Relaxed structures from a DFT study of the reaction H* + H* → H2(g) (recombinative desorption) at neighbouring atoms of two dimers in one row (Ge-H and Ge-H) on H-covered Ge(001)-2×1, with one P atom as the first atom's partner in its dimer

They can include metastable forms and reference structures, such as a clean host or a free molecule. Learned potentials proposed many of the starting structures, and made any amorphous part.

A slab (Ge111H47P), relaxed in r2SCAN+rVV10 with the first 64 atoms held:
159
Lattice="16.001 0 0 0 16.001 0 0 0 22.5" pbc="T T F"
H 2 0.829 6
H 6 0.829 6
H 10.001 0.829 6
H 14.001 0.829 6
H 2 3.171 6
H 6 3.171 6
H 10.001 3.171 6
H 14.001 3.171 6
H 2 4.829 6
H 6 4.829 6
H 10.001 4.829 6
H 14.001 4.829 6
H 2 7.171 6
H 6 7.171 6
H 10.001 7.171 6
H 14.001 7.171 6
H 2 8.83 6
H 6 8.83 6
H 10.001 8.83 6
H 14.001 8.83 6
H 2 11.172 6
H 6 11.172 6
H 10.001 11.172 6
H 14.001 11.172 6
H 2 12.83 6
H 6 12.83 6
H 10.001 12.83 6
H 14.001 12.83 6
H 2 15.172 6
H 6 15.172 6
H 10.001 15.172 6
H 14.001 15.172 6
Ge 2 2 7
Ge 6 2 7
Ge 10.001 2 7
Ge 14.001 2 7
Ge 2 6 7
Ge 6 6 7
Ge 10.001 6 7
Ge 14.001 6 7
Ge 2 10.001 7
Ge 6 10.001 7
Ge 10.001 10.001 7
Ge 14.001 10.001 7
Ge 2 14.001 7
Ge 6 14.001 7
Ge 10.001 14.001 7
Ge 14.001 14.001 7
Ge 0 2 8.414
Ge 4 2 8.414
Ge 8.001 2 8.414
Ge 12.001 2 8.414
Ge 0 6 8.414
Ge 4 6 8.414
Ge 8.001 6 8.414
Ge 12.001 6 8.414
Ge 0 10.001 8.414
Ge 4 10.001 8.414
Ge 8.001 10.001 8.414
Ge 12.001 10.001 8.414
Ge 0 14.001 8.414
Ge 4 14.001 8.414
Ge 8.001 14.001 8.414
Ge 12.001 14.001 8.414
Ge 4.035 0 9.824
Ge 7.974 0 9.826
Ge 12.033 0 9.824
Ge 15.97 0 9.824
Ge 4.033 4.002 9.826
Ge 7.966 3.999 9.821
Ge 12.036 4 9.82
Ge 15.965 4.004 9.828
Ge 4.029 8 9.822
Ge 7.959 8.001 9.81
Ge 12.034 8 9.818
Ge 15.975 8.001 9.817
Ge 4.033 11.999 9.826
Ge 7.967 12.002 9.821
Ge 12.037 12.001 9.82
Ge 15.965 11.997 9.828
Ge 2.002 0 11.149
Ge 10.003 3.987 11.137
Ge 9.989 8 11.122
Ge 10.004 12.014 11.137
Ge 10.007 0 11.157
Ge 2 4.002 11.151
Ge 2 8.001 11.151
Ge 2 12 11.151
Ge 6.005 0 11.324
Ge 14 0 11.323
Ge 6.004 4.004 11.328
Ge 13.993 4.011 11.335
Ge 5.999 8 11.317
Ge 14.009 8.001 11.308
Ge 6.005 11.997 11.328
Ge 13.993 11.99 11.335
Ge 2.003 2 12.513
Ge 10.007 2.002 12.519
Ge 1.999 6.002 12.515
Ge 9.985 5.999 12.471
Ge 1.999 10 12.515
Ge 9.985 10.002 12.471
Ge 2.003 14.001 12.513
Ge 10.007 13.999 12.519
Ge 6.006 2.001 12.788
Ge 14.001 2.003 12.786
Ge 6.007 6.012 12.789
Ge 13.991 6.026 12.794
Ge 6.007 9.989 12.789
Ge 13.991 9.975 12.794
Ge 6.006 14 12.788
Ge 14 13.998 12.786
Ge 11.835 6.109 14.045
Ge 11.835 9.892 14.045
Ge 0.12 2.001 14.071
Ge 3.884 2 14.073
Ge 8.126 2.004 14.079
Ge 11.888 2.028 14.083
Ge 0.116 6.006 14.078
Ge 3.884 6.003 14.075
Ge 8.144 6.004 14.064
Ge 0.116 9.995 14.078
Ge 3.884 9.998 14.075
Ge 8.144 9.997 14.063
Ge 0.12 14.001 14.071
Ge 3.884 14 14.073
Ge 8.126 13.998 14.079
Ge 11.888 13.973 14.083
Ge 0.753 0 15.332
Ge 3.249 0 15.333
Ge 8.761 0 15.335
Ge 11.258 0 15.335
Ge 0.751 4.001 15.332
Ge 3.248 4.001 15.333
Ge 8.768 4.009 15.331
Ge 11.262 4.068 15.323
Ge 0.756 8.001 15.343
Ge 3.25 8 15.339
Ge 8.926 8.001 15.27
Ge 11.262 11.933 15.324
Ge 0.751 12 15.333
Ge 3.248 12 15.333
Ge 8.768 11.992 15.33
P 11.338 8.001 15.407
H 8.486 8 16.746
H 0.217 -0.001 16.774
H 3.784 0.001 16.776
H 8.228 -0.001 16.778
H 11.786 0 16.781
H 0.218 3.998 16.775
H 3.782 4.002 16.775
H 8.225 4.024 16.77
H 11.794 4.065 16.767
H 0.221 8 16.785
H 3.79 8.001 16.779
H 11.794 11.937 16.768
H 0.218 12.002 16.776
H 3.782 12 16.776
H 8.225 11.976 16.769

A slab (Ge111H45P), relaxed in r2SCAN+rVV10 with the first 64 atoms held:
157
Lattice="16.001 0 0 0 16.001 0 0 0 22.5" pbc="T T F"
H 2 0.829 6
H 6 0.829 6
H 10.001 0.829 6
H 14.001 0.829 6
H 2 3.171 6
H 6 3.171 6
H 10.001 3.171 6
H 14.001 3.171 6
H 2 4.829 6
H 6 4.829 6
H 10.001 4.829 6
H 14.001 4.829 6
H 2 7.171 6
H 6 7.171 6
H 10.001 7.171 6
H 14.001 7.171 6
H 2 8.83 6
H 6 8.83 6
H 10.001 8.83 6
H 14.001 8.83 6
H 2 11.172 6
H 6 11.172 6
H 10.001 11.172 6
H 14.001 11.172 6
H 2 12.83 6
H 6 12.83 6
H 10.001 12.83 6
H 14.001 12.83 6
H 2 15.172 6
H 6 15.172 6
H 10.001 15.172 6
H 14.001 15.172 6
Ge 2 2 7
Ge 6 2 7
Ge 10.001 2 7
Ge 14.001 2 7
Ge 2 6 7
Ge 6 6 7
Ge 10.001 6 7
Ge 14.001 6 7
Ge 2 10.001 7
Ge 6 10.001 7
Ge 10.001 10.001 7
Ge 14.001 10.001 7
Ge 2 14.001 7
Ge 6 14.001 7
Ge 10.001 14.001 7
Ge 14.001 14.001 7
Ge 0 2 8.414
Ge 4 2 8.414
Ge 8.001 2 8.414
Ge 12.001 2 8.414
Ge 0 6 8.414
Ge 4 6 8.414
Ge 8.001 6 8.414
Ge 12.001 6 8.414
Ge 0 10.001 8.414
Ge 4 10.001 8.414
Ge 8.001 10.001 8.414
Ge 12.001 10.001 8.414
Ge 0 14.001 8.414
Ge 4 14.001 8.414
Ge 8.001 14.001 8.414
Ge 12.001 14.001 8.414
Ge 4.04 -0.001 9.828
Ge 7.976 0 9.83
Ge 12.03 -0.001 9.827
Ge 15.971 0 9.824
Ge 4.027 4.001 9.82
Ge 7.958 3.997 9.814
Ge 12.042 3.999 9.816
Ge 15.966 4.004 9.827
Ge 4.033 8.003 9.824
Ge 7.963 8.002 9.815
Ge 12.044 8.002 9.817
Ge 15.979 8.002 9.817
Ge 4.03 12.001 9.824
Ge 7.952 12.002 9.82
Ge 12.027 11.996 9.828
Ge 15.96 11.998 9.83
Ge 9.999 3.958 11.116
Ge 10.002 8.005 11.125
Ge 1.997 12.004 11.149
Ge 9.981 12.021 11.142
Ge 2.004 15.999 11.148
Ge 1.998 4 11.152
Ge 2.004 8.004 11.153
Ge 10.005 15.981 11.166
Ge 5.996 3.992 11.317
Ge 13.996 4.004 11.334
Ge 6.006 8.017 11.323
Ge 14.015 8.008 11.312
Ge 5.993 12.016 11.331
Ge 13.99 11.998 11.34
Ge 6.01 15.99 11.332
Ge 14.001 15.995 11.322
Ge 10.009 5.978 12.439
Ge 2.004 1.998 12.512
Ge 10.007 1.99 12.517
Ge 2.001 6.002 12.512
Ge 2.004 10.005 12.514
Ge 10.01 10.002 12.5
Ge 2.006 14.002 12.515
Ge 9.991 13.988 12.546
Ge 6.007 2 12.786
Ge 14.004 1.997 12.785
Ge 5.983 6.007 12.762
Ge 14.013 6.026 12.786
Ge 6.016 10.01 12.797
Ge 14.003 9.983 12.803
Ge 6.045 14.003 12.817
Ge 13.988 14 12.797
Ge 8.121 5.949 14.025
Ge 11.854 6.075 14.029
Ge 0.122 1.998 14.071
Ge 3.886 1.997 14.073
Ge 8.127 1.992 14.076
Ge 11.89 2.007 14.078
Ge 0.126 6.007 14.083
Ge 3.881 6.002 14.078
Ge 0.127 10.003 14.081
Ge 3.888 10.011 14.073
Ge 11.861 9.982 14.082
Ge 8.119 10.273 14.13
Ge 8.148 13.893 14.146
Ge 11.878 13.947 14.097
Ge 0.118 14.001 14.069
Ge 3.897 14.002 14.065
Ge 9 8.099 14.803
Ge 0.754 3.998 15.333
Ge 3.25 3.997 15.333
Ge 8.795 3.992 15.335
Ge 11.283 4.05 15.322
Ge 0.766 8.006 15.342
Ge 3.26 8.009 15.335
P 11.283 8.007 15.315
Ge 0.757 12.008 15.337
Ge 3.253 12.01 15.335
Ge 0.757 15.998 15.333
Ge 3.252 15.996 15.332
Ge 8.744 15.973 15.317
Ge 11.244 15.987 15.329
Ge 11.165 11.966 15.4
Ge 8.625 12.055 15.816
H 11.927 11.954 16.744
H 0.22 0.001 16.774
H 3.787 0.002 16.774
H 8.238 0.026 16.771
H 11.779 0.01 16.772
H 0.221 3.999 16.776
H 3.785 4.003 16.775
H 8.229 4.058 16.762
H 11.807 4.067 16.768
H 0.234 8.001 16.785
H 3.8 8.003 16.775
H 0.221 12.004 16.778
H 3.79 12.004 16.776
